Relaxed crystal structures

La2MnTiO6 (P21/c), relaxed in r2SCAN:
{"group": "P2_1/c", "cell": {"a": 5.596, "b": 5.705, "c": 9.714, "beta": 125.07}, "sites": [["La", "4e", 0.2585, 0.0438, 0.7492], ["Mn", "2a", 0, 0, 0], ["Ti", "2d", 0.5, 0, 0.5], ["O", "4e", 0.173, 0.0265, 0.2611], ["O", "4e", 0.2634, 0.696, 0.0448], ["O", "4e", 0.3544, 0.2179, 0.0489]]}

Sr4MnTi3O12 (Im-3m), relaxed in r2SCAN:
{"group": "Im-3m", "cell": {"a": 7.754}, "sites": [["Sr", "8c", 0.25, 0.25, 0.25], ["Mn", "2a", 0, 0, 0], ["Ti", "6b", 0, 0.5, 0.5], ["O", "12d", 0.25, 0, 0.5], ["O", "12e", 0.246, 0, 0]]}

Fe7Ti3O15 (Cc), relaxed in r2SCAN:
{"group": "Cc", "cell": {"a": 9.757, "b": 5.021, "c": 20.91, "beta": 95.02}, "sites": [["Fe", "4a", 0, 0.2305, 0], ["Fe", "4a", 0.0827, 0.2354, 0.4431], ["Fe", "4a", 0.0908, 0.2496, 0.3052], ["Fe", "4a", 0.1864, 0.2465, 0.7401], ["Fe", "4a", 0.1944, 0.251, 0.606], ["Fe", "4a", 0.2859, 0.2563, 0.8995], ["Fe", "4a", 0.3919, 0.254, 0.2031], ["Ti", "4a", 0.2878, 0.2428, 0.0403], ["Ti", "4a", 0.3799, 0.2463, 0.3423], ["Ti", "4a", 0.4871, 0.2457, 0.6436], ["O", "4a", 0.0006, 0.1003, 0.7868], ["O", "4a", 0.0389, 0.446, 0.2181], ["O", "4a", 0.0664, 0.0774, 0.6622], ["O", "4a", 0.11, 0.3989, 0.0881], ["O", "4a", 0.1502, 0.0532, 0.5249], ["O", "4a", 0.1711, 0.3998, 0.9635], ["O", "4a", 0.21, 0.092, 0.3853], ["O", "4a", 0.2326, 0.451, 0.8224], ["O", "4a", 0.272, 0.0952, 0.2602], ["O", "4a", 0.3171, 0.4001, 0.6835], ["O", "4a", 0.3424, 0.0585, 0.1211], ["O", "4a", 0.374, 0.419, 0.5612], ["O", "4a", 0.4094, 0.1052, 0.9881], ["O", "4a", 0.4327, 0.4451, 0.4171], ["O", "4a", 0.4598, 0.0806, 0.8626]]}

Fe7Ti3O15 (R-3), relaxed in r2SCAN:
{"group": "R-3", "cell": {"a": 5.049, "c": 69.098}, "sites": [["Fe", "6c", 0, 0, 0.03], ["Ti", "6c", 0, 0, 0.0708], ["Fe", "6c", 0, 0, 0.1293], ["Fe", "6c", 0, 0, 0.1712], ["Fe", "6c", 0, 0, 0.2276], ["Ti", "6c", 0, 0, 0.2703], ["Ti", "6c", 0, 0, 0.33], ["Fe", "6c", 0, 0, 0.3703], ["Fe", "6c", 0, 0, 0.4305], ["Fe", "6c", 0, 0, 0.4716], ["O", "18f", 0.6968, 0.0151, 0.0508], ["O", "18f", 0.3078, -0.0001, 0.1502], ["O", "18f", 0.7021, 0.0172, 0.2504], ["O", "18f", 0.3038, 0.9845, 0.3494], ["O", "18f", 0.6924, 0.0024, 0.4504]]}

La2MgTiO6 (P21/c), relaxed in r2SCAN:
{"group": "P2_1/c", "cell": {"a": 5.558, "b": 5.588, "c": 9.624, "beta": 125.19}, "sites": [["La", "4e", 0.2563, 0.0324, 0.7495], ["Mg", "2a", 0, 0, 0], ["Ti", "2d", 0.5, 0, 0.5], ["O", "4e", 0.1795, 0.0172, 0.257], ["O", "4e", 0.2633, 0.7085, 0.0404], ["O", "4e", 0.3342, 0.2211, 0.042]]}
